Relaxed structures from a DFT study of Si at the Σ9 (114)[1-10] symmetric tilt grain boundary in bcc W

They can include metastable forms and reference structures, such as a clean host or a free molecule. Learned potentials proposed many of the starting structures, and made any amorphous part.

A slab (SiW135), relaxed in r2SCAN with the first 16 atoms held:
136
Lattice="8.9633 0 0 0 9.507 0 0 0 37.62" pbc="T T F"
W 1.118 1.803 18.178
W 5.6 1.803 18.178
W 3.359 6.556 18.178
W 7.84 6.556 18.178
W 3.359 2.422 19.539
W 7.84 2.422 19.539
W 1.118 7.175 19.539
W 5.6 7.175 19.539
W 1.118 4.515 19.801
W 5.6 4.515 19.801
W 3.359 9.269 19.801
W 7.84 9.269 19.801
W 1.118 1.886 20.932
W 5.6 1.886 20.932
W 3.359 6.64 20.932
W 7.84 6.64 20.932
W 7.83 2.398 6.502
W 1.104 7.129 6.505
W 5.6 7.134 6.505
Si 3.353 2.428 6.687
W 1.147 0.122 7.168
W 5.563 0.125 7.168
W 3.351 4.928 7.199
W 7.838 4.903 7.165
W 1.067 2.859 7.788
W 5.641 2.861 7.79
W 3.356 7.588 7.772
W 7.836 7.628 7.77
W 7.837 0.755 8.495
W 1.122 5.521 8.515
W 5.589 5.52 8.514
W 3.354 0.717 8.564
W 3.355 3.41 9.3
W 7.838 3.431 9.327
W 1.111 8.18 9.32
W 5.601 8.181 9.32
W 1.109 1.309 10.06
W 5.6 1.31 10.06
W 3.355 6.068 10.064
W 7.836 6.056 10.057
W 1.117 3.929 10.802
W 5.594 3.93 10.802
W 3.356 8.683 10.803
W 7.837 8.683 10.796
W 3.356 1.807 11.539
W 7.837 1.808 11.532
W 1.116 6.561 11.539
W 5.594 6.561 11.538
W 3.356 4.451 12.277
W 7.837 4.455 12.289
W 1.117 9.208 12.29
W 5.596 9.209 12.291
W 1.115 2.348 13.047
W 5.599 2.348 13.047
W 7.838 7.102 13.045
W 3.357 7.098 13.055
W 3.357 0.23 13.774
W 7.839 0.232 13.775
W 1.114 4.984 13.776
W 5.601 4.984 13.776
W 3.357 2.867 14.522
W 7.839 2.863 14.522
W 1.115 7.619 14.525
W 5.599 7.619 14.525
W 1.116 0.74 15.264
W 5.597 0.74 15.263
W 3.357 5.493 15.259
W 7.839 5.492 15.261
W 1.116 3.403 16.031
W 5.598 3.403 16.031
W 3.357 8.157 16.033
W 7.839 8.155 16.03
W 3.357 1.266 16.786
W 7.839 1.266 16.787
W 1.118 6.02 16.787
W 5.597 6.02 16.787
W 3.359 3.978 17.468
W 7.84 3.978 17.466
W 1.118 8.732 17.469
W 5.599 8.732 17.47
W 3.359 4.044 21.6
W 7.84 4.044 21.601
W 1.118 8.797 21.601
W 5.599 8.797 21.601
W 3.358 1.349 22.343
W 7.839 1.349 22.344
W 1.117 6.103 22.344
W 5.599 6.103 22.344
W 1.117 3.485 23.084
W 5.599 3.485 23.083
W 3.358 8.238 23.083
W 7.839 8.239 23.084
W 1.118 0.825 23.85
W 5.6 0.825 23.851
W 3.359 5.578 23.85
W 7.84 5.578 23.851
W 3.358 2.948 24.574
W 7.84 2.948 24.574
W 1.118 7.702 24.574
W 5.599 7.702 24.574
W 3.358 0.308 25.32
W 7.839 0.308 25.32
W 1.117 5.062 25.321
W 5.598 5.062 25.321
W 1.116 2.42 26.071
W 5.598 2.42 26.071
W 3.357 7.173 26.071
W 7.839 7.173 26.071
W 3.357 4.537 26.821
W 7.839 4.537 26.821
W 1.116 9.29 26.821
W 5.598 9.29 26.821
W 3.357 1.912 27.556
W 7.838 1.912 27.556
W 1.116 6.666 27.556
W 5.598 6.666 27.556
W 1.117 4.037 28.29
W 5.598 4.037 28.29
W 3.358 8.79 28.29
W 7.839 8.79 28.29
W 1.116 1.366 29.101
W 5.597 1.366 29.101
W 3.357 6.12 29.101
W 7.838 6.12 29.101
W 3.357 3.467 29.841
W 7.839 3.467 29.841
W 1.116 8.221 29.84
W 5.598 8.221 29.841
W 3.355 0.739 30.454
W 7.836 0.739 30.454
W 1.114 5.492 30.454
W 5.596 5.492 30.454
W 1.113 2.982 31.109
W 5.595 2.982 31.109
W 3.355 7.735 31.109
W 7.836 7.735 31.109

A slab (SiW136), relaxed in r2SCAN with the first 16 atoms held:
137
Lattice="8.9633 0 0 0 9.507 0 0 0 37.62" pbc="T T F"
W 1.118 1.803 18.178
W 5.6 1.803 18.178
W 3.359 6.556 18.178
W 7.84 6.556 18.178
W 3.359 2.422 19.539
W 7.84 2.422 19.539
W 1.118 7.175 19.539
W 5.6 7.175 19.539
W 1.118 4.515 19.801
W 5.6 4.515 19.801
W 3.359 9.269 19.801
W 7.84 9.269 19.801
W 1.118 1.886 20.932
W 5.6 1.886 20.932
W 3.359 6.64 20.932
W 7.84 6.64 20.932
Si 1.115 4.47 5.887
W 3.325 2.459 6.485
W 7.861 2.459 6.487
W 1.113 7.004 6.499
W 5.594 7.037 6.501
W 5.597 0.135 7.135
W 3.344 4.965 7.111
W 7.847 4.967 7.111
W 1.115 0.097 7.178
W 5.595 2.871 7.742
W 1.115 2.811 7.832
W 3.366 7.615 7.788
W 7.826 7.614 7.788
W 3.367 0.757 8.488
W 7.827 0.758 8.486
W 1.115 5.501 8.542
W 5.596 5.518 8.541
W 3.366 3.425 9.331
W 7.828 3.425 9.332
W 1.116 8.184 9.305
W 5.598 8.186 9.306
W 5.597 1.304 10.038
W 1.115 1.291 10.073
W 3.36 6.054 10.056
W 7.834 6.052 10.056
W 1.116 3.919 10.806
W 5.597 3.926 10.793
W 3.36 8.69 10.791
W 7.836 8.69 10.792
W 3.36 1.807 11.528
W 7.834 1.807 11.528
W 1.115 6.557 11.536
W 5.597 6.562 11.537
W 3.356 4.455 12.295
W 7.839 4.455 12.295
W 1.116 9.206 12.289
W 5.598 9.209 12.284
W 1.117 2.346 13.043
W 5.598 2.347 13.039
W 3.358 7.099 13.045
W 7.838 7.099 13.045
W 3.358 0.231 13.774
W 7.839 0.231 13.774
W 1.117 4.984 13.777
W 5.599 4.984 13.775
W 3.357 2.864 14.519
W 7.839 2.864 14.519
W 1.117 7.617 14.521
W 5.598 7.62 14.521
W 1.116 0.739 15.264
W 5.598 0.74 15.261
W 3.358 5.495 15.264
W 7.838 5.495 15.263
W 1.116 3.402 16.029
W 5.598 3.402 16.028
W 3.358 8.156 16.029
W 7.838 8.156 16.029
W 3.358 1.267 16.787
W 7.839 1.266 16.788
W 1.117 6.019 16.786
W 5.598 6.02 16.786
W 3.359 3.977 17.468
W 7.84 3.977 17.467
W 1.118 8.73 17.466
W 5.6 8.731 17.465
W 3.359 4.044 21.601
W 7.84 4.044 21.601
W 1.118 8.797 21.601
W 5.6 8.797 21.601
W 3.358 1.349 22.343
W 7.84 1.349 22.344
W 1.117 6.102 22.344
W 5.599 6.102 22.344
W 1.117 3.485 23.084
W 5.599 3.484 23.084
W 3.358 8.238 23.084
W 7.84 8.238 23.084
W 1.118 0.824 23.851
W 5.6 0.824 23.851
W 3.359 5.578 23.851
W 7.84 5.578 23.851
W 3.358 2.948 24.574
W 7.84 2.948 24.574
W 1.118 7.701 24.574
W 5.599 7.701 24.574
W 3.358 0.308 25.321
W 7.839 0.308 25.321
W 1.117 5.061 25.321
W 5.599 5.061 25.321
W 1.116 2.419 26.071
W 5.598 2.419 26.072
W 3.357 7.173 26.072
W 7.839 7.173 26.072
W 3.357 4.536 26.822
W 7.839 4.536 26.822
W 1.116 9.29 26.822
W 5.598 9.29 26.822
W 3.357 1.912 27.557
W 7.838 1.912 27.557
W 1.116 6.665 27.557
W 5.597 6.665 27.557
W 1.117 4.036 28.29
W 5.598 4.036 28.29
W 3.358 8.79 28.29
W 7.839 8.79 28.29
W 1.116 1.366 29.101
W 5.597 1.366 29.101
W 3.357 6.119 29.101
W 7.838 6.119 29.101
W 3.357 3.467 29.841
W 7.839 3.467 29.841
W 1.116 8.22 29.841
W 5.598 8.22 29.841
W 3.355 0.738 30.454
W 7.836 0.738 30.454
W 1.114 5.491 30.454
W 5.596 5.491 30.454
W 1.114 2.981 31.11
W 5.595 2.981 31.11
W 3.355 7.734 31.11
W 7.836 7.734 31.11
